Relaxed structures: Fm-3m Ag(111) on Cmc21 Ge2ON2(100)

4 cells of Ag(111) on 1 of Ge2ON2(100), with [1-21] along [001]; the film is strained by +2.2% and −0.5% in the plane and −0.5% along its normal. The learned potential PET-MAD placed the film on the substrate, for up to three pairs of terminations. DFT then relaxed up to 6 Å on each side of the interface, with the rest of the substrate held and the rest of the film rigid, and the same atoms of each slab alone.

The interface (20 Ag, 16 Ge, 16 N and 8 O atoms), relaxed in r2SCAN+rVV10:
60
Lattice="5.1091 0 0 0 5.7468 0 0 0 43.2" pbc="T T F"
O 0.435 4.367 6.949
Ge 0.078 4.793 8.489
N 0.788 0.758 9.033
N 3.388 5.006 9.036
Ge 2.536 0.788 9.094
N 3.384 2.188 9.744
N 0.767 3.687 9.88
Ge 0.056 2.041 10.122
Ge 2.555 3.785 10.119
O 0.404 1.449 11.741
O 3.014 4.27 11.745
Ge 0.016 1.98 13.37
Ge 2.571 3.767 13.37
N 3.332 2.127 13.658
N 0.777 3.62 13.658
N 0.777 0.747 14.491
N 3.332 5 14.491
Ge 2.571 0.894 14.779
Ge 0.016 4.853 14.779
O 3.016 1.419 16.4
O 0.462 4.328 16.4
Ge 2.571 0.894 18.021
Ge 0.016 4.853 18.021
N 0.777 0.747 18.309
N 3.332 5 18.309
N 3.332 2.127 19.142
N 0.777 3.62 19.142
Ge 0.016 1.98 19.43
Ge 2.571 3.767 19.43
O 0.497 1.463 21.041
O 2.966 4.317 21.044
Ge 0.032 1.941 22.672
Ge 2.57 3.737 22.66
N 3.336 2.085 22.859
N 0.788 3.576 23.034
N 0.772 0.698 23.815
N 3.35 4.953 23.769
Ge 2.588 0.849 23.975
Ge 0.032 4.765 24.288
O 3.046 1.346 25.606
Ag 4.862 4.232 26.813
Ag 4.945 1.353 26.878
Ag 2.233 2.879 26.956
Ag 2.246 5.583 27.034
Ag 3.984 2.799 29.2
Ag 3.993 5.666 29.234
Ag 1.404 1.364 29.258
Ag 1.409 4.217 29.265
Ag 3.098 1.356 31.573
Ag 0.543 2.793 31.573
Ag 3.098 4.23 31.573
Ag 0.543 5.667 31.573
Ag 4.774 1.357 33.899
Ag 2.22 2.793 33.899
Ag 4.774 4.23 33.899
Ag 2.22 5.667 33.899
Ag 1.341 1.358 36.241
Ag 3.896 2.794 36.241
Ag 1.341 4.231 36.241
Ag 3.896 5.668 36.241

The slab of Cmc21 Ge2ON2(100) alone (16 Ge, 16 N and 8 O atoms), relaxed in r2SCAN+rVV10:
40
Lattice="5.1091 0 0 0 5.7468 0 0 0 32" pbc="T T F"
O 0.435 4.367 6.545
Ge 0.078 4.793 8.085
N 0.788 0.758 8.629
N 3.388 5.006 8.633
Ge 2.536 0.788 8.69
N 3.384 2.188 9.34
N 0.767 3.687 9.476
Ge 0.056 2.041 9.718
Ge 2.555 3.785 9.715
O 0.404 1.449 11.337
O 3.014 4.27 11.341
Ge 0.016 1.98 12.967
Ge 2.571 3.767 12.967
N 3.332 2.127 13.254
N 0.777 3.62 13.254
N 0.777 0.747 14.087
N 3.332 5 14.087
Ge 2.571 0.894 14.375
Ge 0.016 4.853 14.375
O 3.016 1.419 15.996
O 0.462 4.328 15.996
Ge 2.571 0.894 17.617
Ge 0.016 4.853 17.617
N 0.777 0.747 17.905
N 3.332 5 17.905
N 3.332 2.127 18.738
N 0.777 3.62 18.738
Ge 0.016 1.98 19.026
Ge 2.571 3.767 19.026
O 0.493 1.485 20.644
O 2.968 4.302 20.652
Ge 0.003 1.936 22.275
Ge 2.616 3.688 22.268
N 3.322 2.035 22.468
N 0.833 3.536 22.652
N 0.842 0.706 23.339
Ge 5.09 4.927 23.332
N 3.341 4.973 23.356
Ge 2.636 0.946 23.896
O 3.057 1.445 25.396

The strained slab of Fm-3m Ag(111) alone (20 Ag atoms), relaxed in r2SCAN+rVV10:
20
Lattice="5.1091 0 0 0 5.7468 0 0 0 22.4" pbc="T T F"
Ag 4.842 1.354 6.534
Ag 2.288 2.791 6.534
Ag 4.842 4.228 6.534
Ag 2.288 5.664 6.534
Ag 1.414 1.353 8.875
Ag 3.968 2.789 8.875
Ag 1.414 4.226 8.875
Ag 3.968 5.663 8.875
Ag 3.088 1.353 11.198
Ag 0.534 2.789 11.198
Ag 3.088 4.226 11.198
Ag 0.534 5.663 11.198
Ag 4.764 1.353 13.524
Ag 2.21 2.789 13.524
Ag 4.764 4.226 13.524
Ag 2.21 5.663 13.524
Ag 1.332 1.354 15.866
Ag 3.886 2.791 15.866
Ag 1.332 4.227 15.866
Ag 3.886 5.664 15.866
